Relaxed point defects in MgCdSSe (P3m1)

Each is one defect in a periodic cell, named by the atoms that it adds and removes. Nearby atoms may have rearranged, and its site needn't be the most stable one. Unless it was free, the lattice is the bulk crystal's, which may come from another functional.

Cd in place of one S atom (Cd13Mg12S11Se12, charge -1, atomic moments summing to 0.5 μB), relaxed in r2SCAN:
48
Lattice="8.3877 0 -6.7727 -4.1939 7.264 -6.7727 4.1939 7.264 6.7727" pbc="T T T"
Mg 4.112 7.27 -13.447
Cd 4.331 7.395 -9.564
S 6.32 3.647 -9.279
Cd 2.12 5.959 -9.257
S -0.113 7.281 -9.216
S 6.46 11.139 -9.125
Mg 6.252 3.69 -6.85
Mg 3.871 7.091 -6.799
Mg -0.097 7.284 -6.797
Mg 8.318 7.273 -6.767
Mg 6.288 10.998 -6.68
Se 8.361 2.525 -6.057
Se -2.129 5.985 -6.072
Se 4.165 9.588 -6.072
Se 4.204 2.414 -5.963
Se 6.153 6.11 -6.012
Se 0.003 9.691 -5.924
Se 8.355 9.676 -5.909
Se 1.867 5.906 -5.812
Se 6.298 13.338 -5.629
Cd 8.618 2.697 -3.352
Cd -1.83 6.074 -3.415
Cd 4.114 9.61 -3.427
Cd 4.321 2.395 -3.313
Cd 6.312 6.106 -3.336
Cd 10.52 6.213 -3.306
Cd -0.029 9.707 -3.26
Cd 2.037 13.297 -3.258
Cd 0.038 2.42 -3.209
Cd 2.178 5.99 -3.187
Cd 8.391 9.715 -3.249
S 2.191 3.573 -2.46
S 6.337 3.715 -2.5
S 2.114 10.865 -2.48
S 0.17 7.309 -2.406
S 4.227 7.253 -2.442
S 8.398 7.277 -2.402
S 6.181 10.66 -2.398
Mg 6.289 3.631 -0.062
Mg 2.115 3.631 -0.035
Mg 4.189 7.222 -0.004
Mg 2.08 10.824 -0.04
Mg 6.216 10.751 0.033
Mg 8.464 7.211 0.077
Se 6.292 6.03 0.845
Se 2.054 6.054 0.823
Se 4.125 9.599 0.898
S 4.205 7.299 4.409

Cd in place of one Se atom (Cd13Mg12S12Se11, charge +4), loosely relaxed in r2SCAN:
48
Lattice="8.3877 0 -6.7727 -4.1939 7.264 -6.7727 4.1939 7.264 6.7727" pbc="T T T"
Cd 2.12 6.081 -9.982
Cd 6.335 6.147 -9.976
S 0.012 7.246 -9.169
S 6.418 3.556 -9.145
S 4.226 7.201 -9.095
Cd 4.209 9.704 -9.139
S 6.364 10.969 -9.077
Mg 5.611 3.978 -6.881
Mg 0.036 7.199 -6.754
Mg 4.217 7.24 -6.62
Mg 2.066 10.865 -6.611
Mg 6.292 10.924 -6.601
Se 2.117 5.983 -5.919
Se 6.371 6.065 -5.856
Se -0.031 9.589 -5.854
Se 4.195 9.675 -5.919
Se 8.429 9.724 -5.917
Se 6.221 13.378 -5.852
Se 4.083 2.367 -5.833
Se -2.017 5.973 -5.837
Cd 2.045 6.125 -3.32
Cd 8.374 9.608 -3.317
Cd 2.183 13.351 -3.321
Cd 4.251 2.348 -3.201
Cd 6.296 6.038 -3.211
Cd 10.397 6.056 -3.197
Cd -0.009 9.7 -3.212
Cd 4.208 9.696 -3.231
S 4.165 7.222 -2.517
S 6.365 10.904 -2.518
S 2.079 10.96 -2.523
S 1.972 3.576 -2.379
S 0.021 7.288 -2.4
S 8.366 7.273 -2.399
S 6.214 3.654 -2.314
Cd 0.017 2.429 -1.19
Mg 2.756 4.035 -0.116
Mg 4.193 7.206 -0.106
Mg 2.048 10.907 -0.114
Mg 6.327 10.914 -0.107
Mg 0.016 13.753 -0.12
Mg 8.313 7.242 0.016
Mg 0.017 7.316 0.016
Se 4.19 9.676 0.375
Se 6.221 6.051 0.853
Se 2.106 6.155 0.94
Cd 4.163 9.697 2.812
S 4.209 7.418 4.396

Cd in place of one Se atom (Cd13Mg12S12Se11, charge -2, atomic moments summing to 0.6 μB), loosely relaxed in r2SCAN:
48
Lattice="8.3877 0 -6.7727 -4.1939 7.264 -6.7727 4.1939 7.264 6.7727" pbc="T T T"
Cd 6.23 6.153 -10.187
Cd 2.165 6.082 -10.02
S 6.153 3.733 -9.435
S 0.026 7.294 -9.277
S 4.208 7.27 -9.13
S 6.313 10.911 -9.143
Mg 6.119 3.691 -7.002
Mg -0.046 7.309 -6.832
Mg 4.171 7.255 -6.727
Mg 6.289 10.845 -6.744
Mg 2.125 10.903 -6.747
Se -2.107 6.021 -6.051
Se 4.115 2.412 -6.044
Cd 8.373 2.453 -6.038
Se 2.038 6.067 -5.997
Se 8.381 9.604 -6.01
Se 6.252 6.05 -5.927
Se 0.059 9.694 -5.915
Se 4.192 9.668 -5.897
Se 6.26 13.242 -5.908
Cd 8.428 2.413 -3.457
Cd 4.329 2.447 -3.404
Cd 10.464 5.969 -3.407
Cd 8.338 9.653 -3.363
Cd 6.3 5.993 -3.267
Cd 2.115 6.103 -3.344
Cd -0.024 9.73 -3.253
Cd 4.196 9.699 -3.252
Cd 2.135 13.318 -3.336
S 2.274 3.702 -2.62
S 8.409 7.24 -2.5
S -0.014 7.268 -2.511
S 4.224 7.282 -2.456
S 6.324 3.63 -2.375
S 2.112 10.901 -2.44
S 6.284 10.903 -2.444
Cd 0.003 2.457 -2.005
Mg 2.259 3.698 -0.179
Mg -0.026 7.176 -0.068
Mg 8.431 7.251 -0.054
Mg 4.227 7.394 0.011
Mg 2.166 10.816 0.028
Mg 6.149 10.86 0.021
Se 2.142 6.095 0.727
Se 6.315 6.069 0.781
Se 4.174 9.689 0.998
S 4.175 7.135 4.163
Mg 4.133 7.123 6.6

Cd in place of one Se atom (Cd13Mg12S12Se11, charge +3, atomic moments summing to 0.4 μB), loosely relaxed in r2SCAN:
48
Lattice="8.3877 0 -6.7727 -4.1939 7.264 -6.7727 4.1939 7.264 6.7727" pbc="T T T"
Cd 2.104 6.077 -9.985
Cd 6.337 6.098 -9.993
S 6.409 3.565 -9.195
S -0.001 7.256 -9.18
Cd 4.204 9.702 -9.19
S 4.225 7.203 -9.129
S 6.355 10.967 -9.114
Mg 5.83 3.866 -6.838
Mg 0.022 7.217 -6.758
Mg 4.205 7.226 -6.656
Mg 2.057 10.889 -6.648
Mg 6.311 10.923 -6.64
Se 4.192 9.679 -5.952
Se 4.117 2.38 -5.862
Se -2.041 5.993 -5.863
Se 2.101 6 -5.926
Se 6.349 6.069 -5.867
Se -0.018 9.609 -5.863
Se 8.423 9.704 -5.925
Se 6.234 13.359 -5.861
Cd 2.06 6.085 -3.31
Cd 8.398 9.642 -3.309
Cd 4.206 9.695 -3.254
Cd 2.144 13.351 -3.311
Cd 4.206 2.37 -3.219
Cd 6.301 6.051 -3.216
Cd 10.436 6.078 -3.219
Cd -0.003 9.688 -3.215
S 4.168 7.235 -2.512
S 2.088 10.946 -2.516
S 6.348 10.898 -2.513
S 1.977 3.575 -2.427
S 0.019 7.273 -2.413
S 8.38 7.28 -2.414
S 6.213 3.651 -2.349
Cd 0.011 2.424 -0.933
Mg 2.543 3.904 -0.071
Mg 4.193 7.212 -0.093
Mg 2.055 10.906 -0.097
Mg 6.327 10.912 -0.094
Mg 0.011 13.996 -0.076
Mg 8.338 7.248 0.007
Mg 0.011 7.297 0.008
Se 4.193 9.676 0.486
Se 6.246 6.062 0.847
Se 2.102 6.126 0.91
Cd 4.184 9.693 2.961
S 4.206 7.404 4.346

Cd in place of one Se atom (Cd13Mg12S12Se11, charge -1, atomic moments summing to 0.3 μB), loosely relaxed in r2SCAN:
48
Lattice="8.3877 0 -6.7727 -4.1939 7.264 -6.7727 4.1939 7.264 6.7727" pbc="T T T"
Cd 6.247 6.183 -10.174
Cd 2.179 6.079 -10.029
S 6.144 3.742 -9.469
S 0.037 7.279 -9.284
S 4.215 7.28 -9.13
S 6.291 10.914 -9.126
Mg 5.996 3.878 -7.066
Mg 0.04 7.256 -6.84
Mg 4.18 7.339 -6.72
Mg 2.097 10.898 -6.717
Mg 6.323 10.954 -6.715
Se 4.173 2.411 -6.047
Cd 8.209 2.516 -5.973
Se -2.011 5.988 -6.03
Se 2.108 6.027 -6.003
Se 8.392 9.634 -6.017
Se 6.25 6.131 -5.898
Se 0.042 9.633 -5.88
Se 4.212 9.75 -5.882
Se 6.396 13.417 -5.939
Cd 4.294 2.423 -3.405
Cd 8.397 2.435 -3.373
Cd 10.444 5.964 -3.385
Cd 2.096 6.083 -3.359
Cd 8.317 9.646 -3.376
Cd 2.15 13.316 -3.353
Cd 6.271 5.991 -3.232
Cd -0.03 9.732 -3.2
Cd 4.182 9.685 -3.233
S 2.186 3.647 -2.658
S 8.395 7.239 -2.509
S -0.001 7.266 -2.498
S 6.281 10.905 -2.458
S 4.181 7.261 -2.446
S 2.103 10.914 -2.437
S 6.256 3.627 -2.347
Cd -0.063 2.447 -2.002
Mg 2.348 3.578 -0.271
Mg 0.158 14.361 -0.255
Mg -0.023 7.207 -0.06
Mg 8.436 7.251 -0.068
Mg 4.166 7.301 0.019
Mg 2.201 10.784 0.028
Mg 6.166 10.809 0.01
Se 2.056 5.913 0.726
Se 6.319 6.069 0.776
Se 4.189 9.612 0.977
S 4.172 7.159 4.116

One interstitial Cd atom (Cd25Mg24S24Se24, charge +2), relaxed in r2SCAN:
97
Lattice="-12.5816 -7.264 0 0 -14.528 0 -8.3877 0 13.5453" pbc="T T T"
Mg -12.578 -14.498 0.006
Mg -8.389 -14.504 0.028
Mg -4.207 -14.546 0.028
Mg -10.48 -10.917 0.039
Mg -6.261 -10.905 0.028
Mg -2.111 -10.884 0.04
Mg -4.162 -7.278 0.005
Mg -2.116 -3.65 0.005
Mg -6.264 -3.622 0.037
Se -10.488 -15.708 0.871
Se -6.309 -15.748 0.87
Se -12.581 -12.083 0.866
Se -8.378 -12.082 0.871
Se -4.167 -12.123 0.872
Se -6.251 -8.485 0.871
Se -2.067 -8.48 0.865
Se -4.205 -4.862 0.864
Se -2.115 -1.237 0.872
Se -12.517 -19.414 0.957
Se -10.472 -8.4 0.955
Se -8.446 -4.873 0.952
Cd -10.478 -6.047 2.458
Cd -14.72 -15.653 3.508
Cd -10.492 -15.748 3.512
Cd -6.233 -15.654 3.511
Cd -12.623 -12.189 3.509
Cd -8.339 -12.193 3.512
Cd -4.286 -12.099 3.513
Cd -14.664 -8.483 3.513
Cd -6.286 -8.46 3.513
Cd -4.092 -4.842 3.507
Cd -12.857 -19.236 3.731
Cd -10.463 -8.782 3.721
Cd -8.119 -4.672 3.721
S -10.488 -18.26 4.293
S -12.494 -7.226 4.298
S -8.461 -7.208 4.294
S -14.859 -18.048 4.44
S -12.585 -14.582 4.385
S -8.383 -14.594 4.369
S -4.134 -14.494 4.37
S -10.482 -11.108 4.438
S -14.623 -10.878 4.386
S -6.343 -10.864 4.369
S -4.231 -7.229 4.385
S -6.098 -3.525 4.438
Mg -16.772 -14.516 6.839
Mg -12.584 -14.538 6.84
Mg -8.383 -14.547 6.821
Mg -14.659 -10.901 6.84
Mg -6.3 -10.888 6.821
Mg -16.755 -7.256 6.822
Mg -12.556 -7.263 6.811
Mg -8.394 -7.248 6.807
Mg -10.484 -3.655 6.808
Mg -14.717 -18.127 6.899
Mg -10.484 -10.949 6.898
Mg -6.234 -3.61 6.897
Se -10.48 -15.767 7.613
Se -14.65 -8.465 7.614
Se -10.469 -8.491 7.615
Se -6.306 -8.461 7.612
Se -12.592 -4.842 7.612
Se -8.369 -4.829 7.614
Se -16.796 -19.371 7.652
Se -14.684 -15.717 7.684
Se -16.745 -12.107 7.683
Se -12.585 -12.128 7.684
Se -8.368 -12.131 7.652
Se -6.272 -1.187 7.652
Cd -16.781 -19.366 10.291
Cd -10.502 -15.755 10.27
Cd -18.874 -15.713 10.269
Cd -14.689 -15.733 10.333
Cd -16.763 -12.097 10.332
Cd -12.576 -12.12 10.333
Cd -8.385 -12.116 10.29
Cd -18.863 -8.468 10.29
Cd -14.653 -8.484 10.271
Cd -10.469 -8.482 10.292
Cd -12.591 -4.849 10.289
Cd -8.383 -4.827 10.291
S -18.878 -18.147 11.112
S -16.789 -14.522 11.143
S -12.577 -14.545 11.143
S -8.395 -14.541 11.114
S -14.664 -10.886 11.144
S -16.758 -7.265 11.113
S -12.566 -7.27 11.111
S -8.385 -7.249 11.113
S -10.494 -3.641 11.112
S -14.688 -18.172 11.156
S -18.874 -10.877 11.157
S -10.465 -10.901 11.158
Mg -18.876 -18.067 13.511
Mg -8.463 -14.581 13.513
Mg -16.683 -7.307 13.512

Se in place of one Mg atom (Cd24Mg23S24Se25, charge +2), relaxed in r2SCAN:
96
Lattice="-12.5816 -7.264 0 0 -14.528 0 -8.3877 0 13.5453" pbc="T T T"
Mg -12.577 -14.537 0.022
Mg -8.383 -14.524 0.044
Mg -6.293 -10.885 0.023
Mg -2.175 -10.858 0
Mg -4.188 -7.259 0.033
Mg -8.313 -7.207 -0.001
Mg -6.271 -3.629 0.023
Se -12.573 -19.31 0.866
Se -10.483 -15.745 0.865
Se -6.282 -15.74 0.862
Se -12.573 -12.129 0.884
Se -8.384 -12.095 0.864
Se -4.208 -12.092 0.886
Se -10.429 -8.502 0.867
Se -6.285 -8.472 0.87
Se -2.09 -8.468 0.869
Se -8.359 -4.83 0.884
Se -4.182 -4.837 0.872
Se -2.14 -1.236 0.865
Cd -6.311 -15.756 3.511
Cd -14.684 -15.718 3.523
Cd -10.493 -15.72 3.515
Cd -12.59 -12.121 3.541
Cd -8.373 -12.117 3.513
Cd -4.207 -12.102 3.543
Cd -6.275 -8.488 3.524
Cd -4.218 -4.859 3.526
Cd -8.382 -4.843 3.539
Cd -12.581 -19.359 3.642
Cd -14.698 -8.479 3.639
Cd -10.48 -8.492 3.64
S -14.687 -18.149 4.339
S -10.478 -18.145 4.345
S -4.219 -14.53 4.346
S -14.693 -10.907 4.338
S -10.481 -10.919 4.347
S -8.379 -7.271 4.338
S -12.583 -14.535 4.361
S -8.391 -14.531 4.35
S -6.301 -10.899 4.36
S -12.585 -7.266 4.352
S -4.198 -7.267 4.358
S -6.293 -3.63 4.36
Mg -14.67 -18.143 6.793
Mg -16.77 -14.525 6.806
Mg -12.578 -14.529 6.807
Mg -8.382 -14.525 6.789
Mg -14.685 -10.898 6.793
Mg -10.478 -10.902 6.799
Mg -6.287 -10.889 6.806
Mg -16.777 -7.257 6.799
Mg -12.576 -7.261 6.823
Mg -8.372 -7.271 6.792
Mg -10.471 -3.624 6.799
Mg -6.28 -3.628 6.806
Se -16.764 -19.364 7.605
Se -14.671 -15.732 7.636
Se -16.773 -12.104 7.634
Se -12.581 -12.102 7.606
Se -14.681 -8.473 7.614
Se -10.473 -8.479 7.614
Se -6.282 -8.475 7.634
Se -12.571 -4.832 7.613
Se -8.38 -4.846 7.602
Se -10.464 -15.729 7.66
Se -8.382 -12.119 7.658
Se -6.297 -1.199 7.657
Cd -16.746 -19.353 10.242
Cd -12.62 -12.089 10.243
Cd -8.391 -4.885 10.239
Cd -10.628 -15.83 10.277
Cd -18.869 -15.719 10.284
Cd -14.708 -15.747 10.285
Cd -16.765 -12.127 10.284
Cd -8.4 -11.941 10.274
Cd -18.73 -8.55 10.275
Cd -14.66 -8.481 10.268
Cd -10.497 -8.454 10.269
Cd -12.602 -4.863 10.266
S -18.844 -18.157 11.112
S -14.67 -18.16 11.128
S -16.781 -14.53 11.149
S -12.608 -14.506 11.113
S -18.888 -10.927 11.11
S -14.692 -10.889 11.128
S -10.525 -10.884 11.117
S -12.586 -7.265 11.133
S -8.395 -7.279 11.127
S -16.749 -7.241 11.116
S -10.481 -3.673 11.113
S -8.392 -14.528 11.264
Mg -18.779 -18.132 13.535
Mg -12.645 -14.466 13.537
Se -8.386 -14.522 13.537
Mg -18.885 -10.978 13.534
Mg -10.46 -3.719 13.542

One Cd vacancy (Cd23Mg24S24Se24, charge -2), relaxed in r2SCAN:
95
Lattice="-12.5816 -7.264 0 0 -14.528 0 -8.3877 0 13.5453" pbc="T T T"
Mg -12.582 -21.693 0.045
Mg -10.569 -18.212 0.049
Mg -12.579 -14.554 0.038
Mg -8.395 -14.54 0.022
Mg -4.172 -14.515 0.037
Mg -10.489 -10.882 0.023
Mg -6.276 -10.898 0.022
Mg -2.01 -10.946 0.046
Mg -8.408 -7.251 0.038
Mg -4.184 -7.275 0.028
Mg -6.303 -3.634 0.028
Mg -2.091 -3.621 0.027
Se -10.474 -15.746 0.846
Se -6.282 -15.733 0.847
Se -12.578 -12.116 0.847
Se -8.387 -12.107 0.836
Se -4.191 -12.096 0.845
Se -10.493 -8.477 0.846
Se -6.298 -8.472 0.848
Se -2.102 -8.482 0.847
Se -8.388 -4.833 0.849
Se -4.192 -4.843 0.842
Se -2.086 -1.214 0.847
Se -12.581 -19.372 0.934
Cd -10.488 -15.851 3.537
Cd -14.672 -15.849 3.536
Cd -6.28 -15.728 3.521
Cd -12.58 -12.115 3.52
Cd -8.389 -12.102 3.51
Cd -4.092 -12.048 3.534
Cd -6.3 -8.466 3.521
Cd -14.582 -8.408 3.535
Cd -10.582 -8.407 3.536
Cd -8.483 -4.786 3.538
Cd -4.191 -4.839 3.509
S -14.61 -18.196 4.316
S -10.549 -18.197 4.318
S -12.581 -14.531 4.32
S -8.392 -14.522 4.327
S -4.189 -14.521 4.321
S -14.681 -10.889 4.326
S -10.48 -10.889 4.326
S -6.291 -10.899 4.327
S -8.392 -7.259 4.323
S -4.188 -7.259 4.326
S -12.583 -7.182 4.319
S -6.287 -3.633 4.327
Mg -14.665 -18.17 6.69
Mg -10.495 -18.166 6.692
Mg -12.578 -7.251 6.693
Mg -12.58 -14.541 6.753
Mg -8.391 -14.528 6.766
Mg -4.182 -14.521 6.754
Mg -14.673 -10.89 6.762
Mg -10.48 -10.893 6.766
Mg -6.288 -10.9 6.766
Mg -8.396 -7.258 6.755
Mg -4.188 -7.271 6.763
Mg -6.295 -3.632 6.764
Se -16.77 -19.369 7.615
Se -14.677 -15.744 7.614
Se -10.483 -15.742 7.614
Se -16.772 -12.107 7.611
Se -12.58 -12.113 7.608
Se -8.385 -12.107 7.628
Se -14.673 -8.474 7.615
Se -10.484 -8.473 7.615
Se -6.293 -8.472 7.609
Se -12.578 -4.843 7.62
Se -8.387 -4.84 7.616
Se -6.283 -1.208 7.609
Cd -16.776 -19.366 10.271
Cd -18.875 -15.745 10.275
Cd -14.675 -15.743 10.269
Cd -10.483 -15.74 10.271
Cd -16.776 -12.106 10.272
Cd -12.576 -12.105 10.273
Cd -8.388 -12.106 10.309
Cd -18.877 -8.467 10.275
Cd -14.677 -8.467 10.269
Cd -10.488 -8.476 10.272
Cd -12.582 -4.842 10.252
Cd -8.394 -4.844 10.271
S -18.864 -18.155 11.112
S -14.678 -18.159 11.124
S -16.775 -14.527 11.111
S -12.583 -14.527 11.121
S -8.389 -14.539 11.109
S -18.872 -10.897 11.111
S -14.681 -10.895 11.111
S -10.495 -10.891 11.11
S -16.777 -7.264 11.122
S -12.584 -7.263 11.124
S -8.388 -7.265 11.122
S -10.486 -3.634 11.124
